SrY4S5 (R-3m)

SrY4S5 was derived from SrY4Se5 (R-3m; itself a constructed crystal) by replacing Se by S.

Structure relaxed by r2SCAN in the program VASP. Relaxed separately: PBEsol (VASP) and the machine-learned potential PET-OMat-S.

Computing times, on virtual CPUs of a shared Intel Xeon server
Method | k-points | One run
r2SCAN (VASP) | 8×8×8 | 3.6 min on 8 CPUs
PBEsol (VASP) | 8×8×8 | 2.6 min on 4 CPUs
PET-OMat-S | n/a | under 1 s on 1 CPU
One run is the wall time to compute the 10-atom cell from scratch, at fixed geometry with those k-points, plus any analysis of its bands, orbitals and charges, which differs between methods.

In a related crystal, the density of states at E_F still moved on a denser k-mesh. The formation energy's elemental references include the S8 molecule. The density of states is a broadened average over interpolated bands, and can be 20% or more from the value at the Fermi level itself.

The crystal is trigonal (R-3m). Its primitive cell in extended XYZ format, in Å:
10
Lattice="0 0 3.9694 0 -3.4376 1.9847 16.2198 1.1459 -1.9847" pbc="T T T"
S 8.11 -1.146 1.985
S 4.983 0 0
S 11.237 -2.292 3.969
S 14.371 0 0
S 1.849 -2.292 3.969
Sr 0 0 0
Y 9.711 0 0
Y 6.509 -2.292 3.969
Y 3.466 -1.146 1.985
Y 12.754 -1.146 1.985

At 0 K, PET-OMat-S finds no imaginary vibration in a supercell of 40 atoms.

Property | r2SCAN | PBEsol | PET-OMat-S
Formation energy (eV/atom) | −2.311 | −2.144 | −2.038
Volume per atom (Å³) | 22.13 | 21.34 | 22.21
Bulk modulus (GPa) | n/a | n/a | 79
Density of states at E_F (states/eV per atom) | 0.34 | 0.35 | n/a

It has no band gap in r2SCAN, and the states at the Fermi level are mainly Y d.